Relaxed surfaces of Ac2TeSb (P4/mmm)

Miller indices refer to the conventional cell with roughly a = 4.7 Å, c = 6.7 Å. A slab's termination, or an adsorbate's site, needn't be the most stable one. Unless it was free, the lattice is the bulk crystal's, which may come from another functional.

A (001) slab with AcTe beyond the crystal's formula (Ac5Sb2Te3), relaxed in r2SCAN+rVV10:
10
Lattice="4.7521 0 0 0 4.7521 0 0 0 29.2256" pbc="T T F"
Te 2.376 2.376 7.72
Ac 0 0 8.114
Ac 2.376 2.376 11.205
Sb 0 0 11.308
Ac 0 0 14.613
Te 2.376 2.376 14.613
Sb 0 0 17.918
Ac 2.376 2.376 18.021
Ac 0 0 21.112
Te 2.376 2.376 21.506

A (001) slab with Ac6Te4 beyond the crystal's formula (Ac10Sb2Te6), relaxed in r2SCAN+rVV10:
18
Lattice="4.7521 0 0 0 9.5041 0 0 0 29.2256" pbc="T T F"
Te 2.376 2.399 7.891
Te 2.376 7.105 7.891
Ac 0 0 8.281
Ac 0 4.752 8.708
Ac 2.376 2.381 11.305
Ac 2.376 7.123 11.305
Sb 0 0 11.465
Ac 0 4.752 14.478
Te 2.376 2.376 14.613
Te 2.376 7.128 14.613
Ac 0 0 14.748
Sb 0 4.752 17.76
Ac 2.376 2.371 17.921
Ac 2.376 7.133 17.921
Ac 0 0 20.518
Ac 0 4.752 20.945
Te 2.376 2.353 21.335
Te 2.376 7.151 21.335
